Relaxed structures from a DFT study of these cases:
- pentakis(dimethylamido)tantalum adsorbed on a full inhibitor layer of acetylacetone (enol) (bound by Hacac → C5H7O2* + ½ H2; 2.5 per nm²) on bare Ru(0001)
- the reaction [C5H6O2]H* + Ta(NMe2)5 → [C5H6O2]Ta(NMe2)4* + HNMe2 (Ta(NMe2)5 = pentakis(dimethylamido)tantalum) at a full inhibitor layer of acetylacetone (enol) (bound by Hacac → C5H7O2* + ½ H2; 2.5 per nm²) on bare Ru(0001)
- the reaction Ta(NMe2)5 → C10H29N5Ta* + H* (by C-H scission; Ta(NMe2)5 = pentakis(dimethylamido)tantalum) at a full inhibitor layer of acetylacetone (enol) (bound by Hacac → C5H7O2* + ½ H2; 2.5 per nm²) on bare Ru(0001)
- the reaction Ta(NMe2)5 → Ta(NMe2)4* + NMe2* (Ta(NMe2)5 = pentakis(dimethylamido)tantalum) at a full inhibitor layer of acetylacetone (enol) (bound by Hacac → C5H7O2* + ½ H2; 2.5 per nm²) on bare Ru(0001)
- pentakis(dimethylamido)tantalum adsorbed on a full inhibitor layer of acetylacetone (enol) (bound by Hacac → C5H7O2* + ½ H2; 2.5 per nm²), less one molecule per cell, on bare Ru(0001)
- the reaction [C5H6O2]H* + Ta(NMe2)5 → [C5H6O2]Ta(NMe2)4* + HNMe2 (Ta(NMe2)5 = pentakis(dimethylamido)tantalum) at a full inhibitor layer of acetylacetone (enol) (bound by Hacac → C5H7O2* + ½ H2; 2.5 per nm²), less one molecule per cell, on bare Ru(0001)
- the reaction Ta(NMe2)5 → C10H29N5Ta* + H* (by C-H scission; Ta(NMe2)5 = pentakis(dimethylamido)tantalum) at a full inhibitor layer of acetylacetone (enol) (bound by Hacac → C5H7O2* + ½ H2; 2.5 per nm²), less one molecule per cell, on bare Ru(0001)
- the reaction Ta(NMe2)5 → Ta(NMe2)4* + NMe2* (Ta(NMe2)5 = pentakis(dimethylamido)tantalum) at a full inhibitor layer of acetylacetone (enol) (bound by Hacac → C5H7O2* + ½ H2; 2.5 per nm²), less one molecule per cell, on bare Ru(0001)

They can include metastable forms and reference structures, such as a clean host or a free molecule. Learned potentials proposed many of the starting structures, and made any amorphous part.

A slab (C30H58N5O8Ru100Ta), relaxed in r2SCAN+rVV10 with the first 50 atoms held:
202
Lattice="13.485 0 0 -6.7425 11.6784 0 0 0 30" pbc="T T F"
Ru 0 1.557 6
Ru 2.697 1.557 6
Ru 5.394 1.557 6
Ru 8.091 1.557 6
Ru 10.788 1.557 6
Ru -1.349 3.893 6
Ru 1.348 3.893 6
Ru 4.045 3.893 6
Ru 6.742 3.893 6
Ru 9.439 3.893 6
Ru -2.697 6.229 6
Ru 0 6.229 6
Ru 2.697 6.229 6
Ru 5.394 6.229 6
Ru 8.091 6.229 6
Ru -4.046 8.564 6
Ru -1.349 8.564 6
Ru 1.348 8.564 6
Ru 4.045 8.564 6
Ru 6.742 8.564 6
Ru -5.394 10.9 6
Ru -2.697 10.9 6
Ru 0 10.9 6
Ru 2.697 10.9 6
Ru 5.394 10.9 6
Ru 1.348 0.779 8.126
Ru 4.045 0.779 8.126
Ru 6.742 0.779 8.126
Ru 9.439 0.779 8.126
Ru 12.136 0.779 8.126
Ru 0 3.114 8.126
Ru 2.697 3.114 8.126
Ru 5.394 3.114 8.126
Ru 8.091 3.114 8.126
Ru 10.788 3.114 8.126
Ru -1.349 5.45 8.126
Ru 1.348 5.45 8.126
Ru 4.045 5.45 8.126
Ru 6.742 5.45 8.126
Ru 9.439 5.45 8.126
Ru -2.697 7.786 8.126
Ru 0 7.786 8.126
Ru 2.697 7.786 8.126
Ru 5.394 7.786 8.126
Ru 8.091 7.786 8.126
Ru -4.046 10.121 8.126
Ru -1.349 10.121 8.126
Ru 1.348 10.121 8.126
Ru 4.045 10.121 8.126
Ru 6.742 10.121 8.126
Ru 1.354 3.896 10.242
Ru 4.043 3.894 10.245
Ru 6.745 3.89 10.249
Ru 9.439 3.894 10.249
Ru 2.708 6.225 10.246
Ru 5.393 6.226 10.234
Ru 1.352 8.573 10.249
Ru -2.707 10.905 10.218
Ru 0.008 10.917 10.245
Ru 2.712 10.906 10.226
Ru 8.102 1.549 10.264
Ru -0.003 1.557 10.256
Ru 2.688 1.556 10.25
Ru 5.393 1.565 10.252
Ru 10.784 1.552 10.254
Ru -1.343 3.897 10.252
Ru -2.702 6.233 10.253
Ru 0.008 6.223 10.26
Ru 8.088 6.238 10.26
Ru -4.051 8.55 10.266
Ru -1.355 8.565 10.256
Ru 4.045 8.557 10.277
Ru 6.744 8.566 10.277
Ru -5.405 10.9 10.253
Ru 5.386 10.906 10.254
Ru 1.325 0.792 12.345
Ru 4.016 0.795 12.342
Ru 6.706 0.781 12.305
Ru 12.157 0.762 12.295
Ru -0.006 3.113 12.277
Ru 2.707 3.115 12.267
Ru 5.386 3.108 12.265
Ru 8.089 3.11 12.318
Ru 10.837 3.106 12.273
Ru -1.331 5.431 12.275
Ru 6.741 5.417 12.269
Ru 9.462 5.429 12.323
Ru -2.663 7.782 12.336
Ru -0.011 7.795 12.256
Ru 2.677 7.811 12.305
Ru 5.392 7.788 12.328
Ru -4.035 10.137 12.28
Ru -1.365 10.134 12.255
Ru 1.315 10.103 12.316
Ru 4.082 10.136 12.29
Ru 6.695 10.142 12.295
Ru 4.091 5.383 12.435
Ru 1.299 5.462 12.372
Ru 8.092 7.822 12.361
Ru 9.504 0.81 12.473
C -3.048 11.192 14.082
H -3.794 10.339 14.189
O 6.805 0.623 14.422
O 1.776 0.892 14.425
C 4.804 5.819 14.429
O 2.582 7.572 14.405
O -2.713 7.653 14.443
C 9.425 1.748 14.46
O 8.313 2.637 14.52
C 3.452 5.364 14.511
C 9.696 5.537 14.459
C 2.316 6.263 14.451
C -3.839 6.971 14.455
O 5.061 7.215 14.544
H 7.448 7.195 14.462
C 0.901 10.054 14.466
C 1.101 11.463 14.456
C 9.172 0.347 14.571
C 3.091 0.737 14.573
H 7.522 2.007 14.589
H 11.049 3.2 14.649
H 6.868 5.115 14.56
C 0.979 5.793 14.553
H 4.127 7.61 14.605
C 8.401 7.727 14.589
H -2.11 10.903 14.557
H -2.803 5.175 14.744
H -0.105 9.724 14.719
H 0.232 6.546 14.804
H 3.271 4.36 14.876
H 8.886 5 14.945
H 6.305 9.272 14.945
H 1.686 9.438 14.892
H 5.635 3.946 15.033
H 0.828 4.819 15.007
H 3.205 11.388 14.984
C 5.892 5.008 15.063
H -6.039 10.616 15.115
H 11.417 1.577 15.215
C 10.624 2.324 15.156
C 3.774 1.598 15.511
H 1.482 2.081 15.482
H 4.843 1.468 15.625
C 8.283 8.74 15.574
C 7.116 9.665 15.562
H 6.036 5.32 16.106
H 10.335 2.64 16.168
O 1.79 2.692 16.214
H -1.707 9.434 16.241
C 3.115 2.482 16.308
H -1.401 11.161 16.442
O -4.32 8.879 16.49
H 6.774 9.894 16.571
H -2.373 7.605 16.696
H -2.39 5.272 16.964
C -1.426 10.199 16.967
H 3.578 4.352 17.225
H 9.479 5.971 17.206
H 2.354 0.024 17.331
H -0.391 10.012 17.297
H 4.833 3.106 17.42
C 3.76 3.284 17.382
H 0.604 0.22 17.495
H -0.451 6.464 17.543
C -2.994 5.924 17.602
H 7.016 6.578 17.562
N -2.413 7.277 17.663
H 6.716 8.309 17.762
C 1.534 0.03 18.047
N -2.353 10.244 18.073
C -1.031 7.159 18.16
H -0.542 8.128 18.153
H 4.555 0.649 18.306
H 3.319 3.024 18.349
C 6.977 7.398 18.294
H -3.015 5.502 18.605
Ta -3.898 9.016 18.571
H 1.674 0.876 18.735
N -5.279 10.446 18.77
C -2.069 11.409 18.896
H 6.16 7.165 18.993
N 8.238 7.536 19.002
H 6.123 10.637 19.035
H -1.054 6.782 19.183
H -1.036 11.394 19.272
H 8.285 5.45 19.362
C 7.032 10.431 19.62
H -2.744 11.462 19.752
C 8.388 6.405 19.896
H -1.155 9.138 20.034
H 6.913 9.465 20.106
H 9.358 6.422 20.391
H -6.39 11.207 20.396
N -3.195 8.851 20.456
H 7.604 6.417 20.668
C -1.812 8.965 20.882
H -1.48 8.053 21.4
H 8.402 8.637 21.367
C -4.038 8.769 21.636
H -1.688 9.796 21.592
H -3.952 9.689 22.233
H -3.741 7.935 22.287

A slab (C28H51N4O8Ru100Ta), relaxed in r2SCAN+rVV10 with the first 50 atoms held:
192
Lattice="13.485 0 0 -6.7425 11.6784 0 0 0 30" pbc="T T F"
Ru 0 1.557 6
Ru 2.697 1.557 6
Ru 5.394 1.557 6
Ru 8.091 1.557 6
Ru 10.788 1.557 6
Ru -1.349 3.893 6
Ru 1.348 3.893 6
Ru 4.045 3.893 6
Ru 6.742 3.893 6
Ru 9.439 3.893 6
Ru -2.697 6.229 6
Ru 0 6.229 6
Ru 2.697 6.229 6
Ru 5.394 6.229 6
Ru 8.091 6.229 6
Ru -4.046 8.564 6
Ru -1.349 8.564 6
Ru 1.348 8.564 6
Ru 4.045 8.564 6
Ru 6.742 8.564 6
Ru -5.394 10.9 6
Ru -2.697 10.9 6
Ru 0 10.9 6
Ru 2.697 10.9 6
Ru 5.394 10.9 6
Ru 1.348 0.779 8.126
Ru 4.045 0.779 8.126
Ru 6.742 0.779 8.126
Ru 9.439 0.779 8.126
Ru 12.136 0.779 8.126
Ru 0 3.114 8.126
Ru 2.697 3.114 8.126
Ru 5.394 3.114 8.126
Ru 8.091 3.114 8.126
Ru 10.788 3.114 8.126
Ru -1.349 5.45 8.126
Ru 1.348 5.45 8.126
Ru 4.045 5.45 8.126
Ru 6.742 5.45 8.126
Ru 9.439 5.45 8.126
Ru -2.697 7.786 8.126
Ru 0 7.786 8.126
Ru 2.697 7.786 8.126
Ru 5.394 7.786 8.126
Ru 8.091 7.786 8.126
Ru -4.046 10.121 8.126
Ru -1.349 10.121 8.126
Ru 1.348 10.121 8.126
Ru 4.045 10.121 8.126
Ru 6.742 10.121 8.126
Ru 1.355 3.894 10.242
Ru 4.043 3.892 10.243
Ru 6.746 3.891 10.247
Ru 2.708 6.225 10.243
Ru 5.393 6.224 10.234
Ru 1.352 8.571 10.247
Ru -2.706 10.906 10.218
Ru 0.009 10.918 10.244
Ru 2.713 10.909 10.226
Ru -0.001 1.556 10.258
Ru 2.689 1.555 10.254
Ru 5.394 1.563 10.253
Ru 8.103 1.55 10.264
Ru 10.785 1.554 10.255
Ru -1.344 3.897 10.253
Ru 9.441 3.897 10.254
Ru -2.702 6.232 10.257
Ru 0.008 6.223 10.259
Ru 8.09 6.236 10.264
Ru -4.052 8.55 10.264
Ru -1.355 8.565 10.256
Ru 4.044 8.555 10.276
Ru 6.74 8.566 10.276
Ru -5.406 10.9 10.251
Ru 5.386 10.907 10.253
Ru 4.024 0.789 12.347
Ru 6.711 0.783 12.307
Ru 12.158 0.763 12.293
Ru -0.002 3.109 12.277
Ru 2.708 3.11 12.268
Ru 5.388 3.104 12.265
Ru 8.088 3.117 12.318
Ru 10.839 3.11 12.278
Ru -1.331 5.435 12.277
Ru 6.741 5.416 12.267
Ru 9.462 5.438 12.341
Ru -2.672 7.789 12.332
Ru -0.013 7.796 12.255
Ru 2.672 7.806 12.307
Ru 5.385 7.779 12.328
Ru -4.032 10.139 12.275
Ru -1.36 10.134 12.255
Ru 1.325 10.104 12.307
Ru 4.08 10.133 12.288
Ru 6.692 10.142 12.291
Ru 1.33 0.787 12.352
Ru 4.091 5.374 12.429
Ru 1.298 5.457 12.367
Ru 8.082 7.817 12.352
Ru 9.507 0.812 12.472
C -3.024 11.166 14.085
H -3.767 10.308 14.17
O 6.834 0.635 14.426
O 1.782 0.835 14.444
C 4.775 5.777 14.434
C 2.283 6.222 14.443
O 2.545 7.533 14.405
O -2.771 7.744 14.432
C 0.953 10.081 14.447
C 1.143 11.492 14.449
C 9.44 1.79 14.452
O 8.317 2.664 14.515
C 3.42 5.323 14.497
C 9.675 5.613 14.497
C 0.953 5.737 14.549
C -3.878 7.05 14.485
H 7.408 7.193 14.507
C 9.205 0.388 14.579
C 3.092 0.683 14.609
H 7.533 2.025 14.589
H 11.053 3.262 14.596
H 6.837 5.091 14.622
O 5.029 7.172 14.562
H 4.095 7.566 14.613
C 8.336 7.765 14.609
H -2.102 10.86 14.586
H -0.058 9.76 14.685
H -2.83 5.264 14.818
H 0.195 6.474 14.802
H 3.236 4.317 14.855
H 6.117 9.172 14.868
H 1.726 9.462 14.89
H 5.601 3.893 15.009
H 0.815 4.758 14.996
H 8.854 5.075 14.963
H 3.245 11.437 14.991
C 10.638 2.392 15.126
C 5.847 4.956 15.085
H 7.083 10.652 15.054
H 11.437 1.654 15.203
C 8.168 8.886 15.447
H 1.481 2.037 15.473
C 6.888 9.651 15.467
C 3.761 1.525 15.569
H 4.824 1.377 15.712
H -0.64 8.263 15.876
H 10.351 2.739 16.128
H 5.942 5.229 16.145
O 1.777 2.655 16.207
C 3.094 2.426 16.34
O -4.402 9.291 16.252
H -0.785 10.895 16.368
H 6.541 9.796 16.493
C -0.877 8.176 16.938
H -5.008 11.365 17.034
H 7.13 6.783 17.063
H -1.414 7.228 17.055
H 3.574 4.301 17.232
H 9.261 5.252 17.208
C 3.725 3.233 17.418
N -1.696 9.282 17.392
C -1.037 10.573 17.382
H 4.792 3.029 17.49
H 0.061 8.114 17.508
H -1.688 11.33 17.825
C 7.527 7.201 17.997
N 8.974 7.172 18.034
H -0.099 10.537 17.955
C 9.5 5.829 18.111
H 7.154 8.224 18.084
Ta -3.482 8.884 18.073
C -5.107 11.499 18.107
H -2.898 5.846 18.222
H 2.001 0.822 18.36
H 3.25 3.01 18.378
H -6.173 11.467 18.374
H 7.103 6.622 18.832
N -4.347 10.497 18.851
H 9.084 5.287 18.974
H -0.792 9.142 19.624
N -2.69 8.256 19.821
C -4.367 10.849 20.264
H 2.807 0.17 20.414
C -1.385 8.601 20.356
H 9.081 7.219 20.47
H -5.399 10.884 20.642
H -0.835 7.699 20.658
C -3.413 7.492 20.825
H -3.802 10.136 20.857
H -2.867 6.576 21.092
H -1.478 9.23 21.254
H -3.528 8.071 21.752

A slab (C25H51N5O6Ru100Ta), relaxed in r2SCAN+rVV10 with the first 50 atoms held:
188
Lattice="13.485 0 0 -6.7425 11.6784 0 0 0 30" pbc="T T F"
Ru 0 1.557 6
Ru 2.697 1.557 6
Ru 5.394 1.557 6
Ru 8.091 1.557 6
Ru 10.788 1.557 6
Ru -1.349 3.893 6
Ru 1.348 3.893 6
Ru 4.045 3.893 6
Ru 6.742 3.893 6
Ru 9.439 3.893 6
Ru -2.697 6.229 6
Ru 0 6.229 6
Ru 2.697 6.229 6
Ru 5.394 6.229 6
Ru 8.091 6.229 6
Ru -4.046 8.564 6
Ru -1.349 8.564 6
Ru 1.348 8.564 6
Ru 4.045 8.564 6
Ru 6.742 8.564 6
Ru -5.394 10.9 6
Ru -2.697 10.9 6
Ru 0 10.9 6
Ru 2.697 10.9 6
Ru 5.394 10.9 6
Ru 1.348 0.779 8.126
Ru 4.045 0.779 8.126
Ru 6.742 0.779 8.126
Ru 9.439 0.779 8.126
Ru 12.136 0.779 8.126
Ru 0 3.114 8.126
Ru 2.697 3.114 8.126
Ru 5.394 3.114 8.126
Ru 8.091 3.114 8.126
Ru 10.788 3.114 8.126
Ru -1.349 5.45 8.126
Ru 1.348 5.45 8.126
Ru 4.045 5.45 8.126
Ru 6.742 5.45 8.126
Ru 9.439 5.45 8.126
Ru -2.697 7.786 8.126
Ru 0 7.786 8.126
Ru 2.697 7.786 8.126
Ru 5.394 7.786 8.126
Ru 8.091 7.786 8.126
Ru -4.046 10.121 8.126
Ru -1.349 10.121 8.126
Ru 1.348 10.121 8.126
Ru 4.045 10.121 8.126
Ru 6.742 10.121 8.126
Ru 0.002 1.554 10.25
Ru 5.392 1.561 10.25
Ru -1.345 3.894 10.247
Ru 1.354 3.897 10.24
Ru 4.042 3.894 10.243
Ru 2.707 6.22 10.245
Ru 5.396 6.224 10.239
Ru 1.351 8.572 10.247
Ru -2.703 10.905 10.247
Ru 0.01 10.913 10.243
Ru 2.713 10.905 10.227
Ru 2.693 1.553 10.25
Ru 8.099 1.551 10.261
Ru 10.788 1.554 10.251
Ru 6.747 3.894 10.251
Ru 9.439 3.899 10.257
Ru -2.71 6.231 10.253
Ru 0.008 6.22 10.259
Ru 8.091 6.24 10.26
Ru -4.052 8.56 10.256
Ru -1.354 8.57 10.25
Ru 4.043 8.557 10.273
Ru 6.741 8.565 10.28
Ru -5.4 10.899 10.252
Ru 5.383 10.905 10.258
Ru 1.339 0.802 12.286
Ru 4.022 0.809 12.284
Ru 6.695 0.778 12.298
Ru 12.165 0.776 12.288
Ru 0.011 3.088 12.282
Ru 2.703 3.072 12.28
Ru 5.375 3.093 12.269
Ru 8.089 3.111 12.322
Ru 10.842 3.108 12.277
Ru -1.334 5.435 12.272
Ru 6.747 5.423 12.278
Ru -2.658 7.785 12.304
Ru -0.014 7.79 12.254
Ru 2.672 7.806 12.305
Ru 5.371 7.765 12.329
Ru -1.358 10.14 12.263
Ru 1.313 10.099 12.315
Ru 4.065 10.13 12.289
Ru -4.033 10.155 12.308
Ru 6.692 10.154 12.314
Ru 4.09 5.369 12.438
Ru 9.475 5.427 12.353
Ru 1.299 5.455 12.365
Ru 8.063 7.818 12.418
Ru 9.504 0.809 12.462
O 6.811 0.649 14.395
C 4.799 5.799 14.435
O 2.566 7.541 14.402
O -2.791 7.747 14.424
C 8.161 9.011 14.428
H 6.652 10.615 14.422
C 1.089 11.473 14.445
C 9.416 1.746 14.455
O 8.308 2.636 14.507
C 3.45 5.336 14.523
C 9.776 5.553 14.522
C 0.974 5.754 14.544
C 2.309 6.23 14.45
C -3.874 6.97 14.469
O 5.039 7.201 14.529
O -4.173 9.807 14.466
C 0.855 10.067 14.458
C 9.164 0.345 14.567
H 7.513 2.002 14.579
H 11.045 3.197 14.615
H 6.859 5.073 14.558
H 4.096 7.583 14.595
C 8.312 7.605 14.568
H -3.409 9.128 14.564
H -0.164 9.774 14.716
H -2.712 5.262 14.848
H 0.226 6.498 14.814
H 3.278 4.338 14.915
H 1.618 9.432 14.895
H 0.819 4.774 14.983
H 8.981 4.974 14.984
H 7.494 7.051 15.007
C 6.996 9.737 15.017
H 3.192 11.386 14.99
H 1.969 0.843 15.111
C 10.617 2.329 15.138
H 5.623 3.942 15.099
C 5.891 5.001 15.083
H 0.35 1.575 15.153
H 11.404 1.578 15.209
H 1.777 2.601 15.175
H 6.156 9.07 15.187
H -2.073 11.081 15.21
H 4.264 1.687 15.334
C 1.375 1.646 15.562
H 7.321 10.182 15.967
H 10.335 2.668 16.143
H 6.054 5.349 16.111
C -2.045 10.983 16.31
C 4.339 1.625 16.435
H -2.391 9.99 16.582
H -0.988 11.088 16.594
H 5.401 1.773 16.68
N 3.888 0.333 16.93
H 12.796 0.429 16.897
H 3.76 2.44 16.873
N 1.404 1.581 16.996
H -0.424 2.644 17.207
H -3.703 8.215 17.196
H 1.041 3.627 17.334
H 8.13 8.814 17.447
H 5.35 10.552 17.375
C 0.612 2.643 17.581
C 5.854 11.459 17.747
C -4.392 8.66 17.934
Ta 2.253 0.133 18.139
H 11.878 0.286 18.411
N -6.405 11.128 18.448
N -3.883 9.899 18.468
H -1.89 9.168 18.572
H 0.574 2.554 18.668
H -4.528 7.91 18.728
H 6.325 9.233 19.049
H 4.667 1.639 19.157
C -2.648 9.668 19.194
C 6.768 10.145 19.476
H -2.217 10.606 19.548
N 2.741 1.091 19.797
C 4.009 1.763 20.016
H 7.661 9.865 20.033
H -2.827 9.022 20.067
H 3.859 2.838 20.187
H 6.031 10.553 20.183
H 0.912 0.733 20.77
C 1.862 1.235 20.943
H 4.518 1.356 20.901
H 1.658 2.295 21.149
H 2.322 0.808 21.845

A slab (C25H51N5O6Ru100Ta), relaxed in r2SCAN+rVV10 with the first 50 atoms held:
188
Lattice="13.485 0 0 -6.7425 11.6784 0 0 0 30" pbc="T T F"
Ru 0 1.557 6
Ru 2.697 1.557 6
Ru 5.394 1.557 6
Ru 8.091 1.557 6
Ru 10.788 1.557 6
Ru -1.349 3.893 6
Ru 1.348 3.893 6
Ru 4.045 3.893 6
Ru 6.742 3.893 6
Ru 9.439 3.893 6
Ru -2.697 6.229 6
Ru 0 6.229 6
Ru 2.697 6.229 6
Ru 5.394 6.229 6
Ru 8.091 6.229 6
Ru -4.046 8.564 6
Ru -1.349 8.564 6
Ru 1.348 8.564 6
Ru 4.045 8.564 6
Ru 6.742 8.564 6
Ru -5.394 10.9 6
Ru -2.697 10.9 6
Ru 0 10.9 6
Ru 2.697 10.9 6
Ru 5.394 10.9 6
Ru 1.348 0.779 8.126
Ru 4.045 0.779 8.126
Ru 6.742 0.779 8.126
Ru 9.439 0.779 8.126
Ru 12.136 0.779 8.126
Ru 0 3.114 8.126
Ru 2.697 3.114 8.126
Ru 5.394 3.114 8.126
Ru 8.091 3.114 8.126
Ru 10.788 3.114 8.126
Ru -1.349 5.45 8.126
Ru 1.348 5.45 8.126
Ru 4.045 5.45 8.126
Ru 6.742 5.45 8.126
Ru 9.439 5.45 8.126
Ru -2.697 7.786 8.126
Ru 0 7.786 8.126
Ru 2.697 7.786 8.126
Ru 5.394 7.786 8.126
Ru 8.091 7.786 8.126
Ru -4.046 10.121 8.126
Ru -1.349 10.121 8.126
Ru 1.348 10.121 8.126
Ru 4.045 10.121 8.126
Ru 6.742 10.121 8.126
Ru 0.003 1.553 10.249
Ru -1.345 3.895 10.247
Ru 1.354 3.898 10.24
Ru 4.042 3.895 10.243
Ru 2.706 6.219 10.246
Ru 5.395 6.225 10.239
Ru 1.35 8.572 10.247
Ru -2.702 10.905 10.248
Ru 0.011 10.912 10.244
Ru 2.713 10.905 10.228
Ru 2.693 1.552 10.252
Ru 5.391 1.56 10.25
Ru 8.098 1.551 10.261
Ru 10.788 1.553 10.254
Ru 6.747 3.893 10.25
Ru 9.439 3.898 10.257
Ru -2.709 6.23 10.253
Ru 0.008 6.22 10.259
Ru 8.092 6.239 10.26
Ru -4.051 8.56 10.254
Ru -1.354 8.569 10.25
Ru 4.044 8.558 10.273
Ru 6.741 8.565 10.281
Ru -5.399 10.9 10.253
Ru 5.382 10.905 10.258
Ru 1.34 0.805 12.286
Ru 4.022 0.809 12.285
Ru 6.695 0.779 12.297
Ru 12.164 0.779 12.289
Ru 0.01 3.088 12.281
Ru 2.703 3.073 12.279
Ru 5.374 3.094 12.268
Ru 8.088 3.113 12.32
Ru 10.841 3.108 12.279
Ru -1.333 5.435 12.273
Ru 6.745 5.422 12.276
Ru -2.657 7.786 12.305
Ru -0.014 7.791 12.256
Ru 2.673 7.805 12.304
Ru 5.369 7.764 12.327
Ru -1.357 10.139 12.265
Ru 1.313 10.101 12.317
Ru 4.061 10.129 12.289
Ru -4.032 10.156 12.307
Ru 6.694 10.153 12.325
Ru 4.089 5.37 12.439
Ru 9.475 5.429 12.354
Ru 1.298 5.456 12.367
Ru 8.065 7.808 12.402
Ru 9.502 0.806 12.462
H 6.604 10.606 14.348
O 6.811 0.649 14.395
C 4.796 5.798 14.437
C 2.306 6.232 14.449
O 2.567 7.543 14.401
O -2.804 7.755 14.425
C 8.154 9.023 14.419
C 1.091 11.475 14.444
C 9.412 1.753 14.454
O 8.301 2.639 14.505
C 3.446 5.336 14.523
C 9.762 5.561 14.524
C 0.969 5.762 14.543
C -3.89 6.979 14.466
O 5.038 7.199 14.532
O -4.179 9.811 14.466
C 0.859 10.069 14.461
C 9.166 0.351 14.567
H 7.508 2 14.576
H 11.033 3.212 14.61
H 6.857 5.074 14.565
H 4.094 7.581 14.596
C 8.298 7.615 14.556
H -3.418 9.124 14.563
H -0.158 9.775 14.724
H 0.225 6.51 14.812
H 3.274 4.339 14.916
H -2.728 5.273 14.857
H 1.626 9.436 14.896
H 0.809 4.784 14.985
H 8.966 4.982 14.983
H 7.475 7.064 14.99
C 6.976 9.749 14.971
H 3.194 11.396 14.994
H 1.89 0.896 15.106
C 10.612 2.341 15.133
H 5.62 3.937 15.092
C 5.886 4.996 15.084
H 11.403 1.593 15.199
H 0.313 1.71 15.182
H 1.791 2.659 15.161
H 6.15 9.072 15.168
H -2.078 11.052 15.222
H 4.236 1.652 15.252
C 1.349 1.73 15.566
H 7.285 10.25 15.899
H 10.332 2.677 16.14
H 6.044 5.337 16.116
C -2.065 10.992 16.323
C 4.307 1.628 16.356
H 5.37 1.777 16.597
H -2.402 10.005 16.625
H -1.013 11.12 16.619
H 12.797 0.598 16.828
H 3.732 2.461 16.761
N 3.848 0.357 16.895
N 1.409 1.673 17.001
H 5.299 10.706 17.145
H -0.382 2.791 17.247
H -3.628 8.27 17.182
H 1.112 3.735 17.311
H 8.18 8.828 17.328
C 0.665 2.768 17.591
C 5.822 11.558 17.609
C -4.375 8.687 17.877
Ta 2.207 0.159 18.098
H 11.849 0.342 18.306
N 7.024 11.127 18.3
N -3.931 9.928 18.466
H -4.548 7.919 18.648
H 0.661 2.698 18.68
H 6.204 9.207 18.7
H -1.915 9.275 18.653
H 4.35 2.06 19.04
C 6.649 10.067 19.224
C -2.729 9.707 19.253
H -2.365 10.642 19.682
N 2.647 1.08 19.783
H 7.508 9.716 19.792
H 5.888 10.431 19.93
C 3.781 1.966 19.963
H -2.931 9.006 20.076
H 3.45 2.967 20.271
H 4.456 1.586 20.744
H 1.027 0.269 20.848
C 1.882 0.926 21.006
H 1.507 1.896 21.36
H 2.503 0.499 21.805
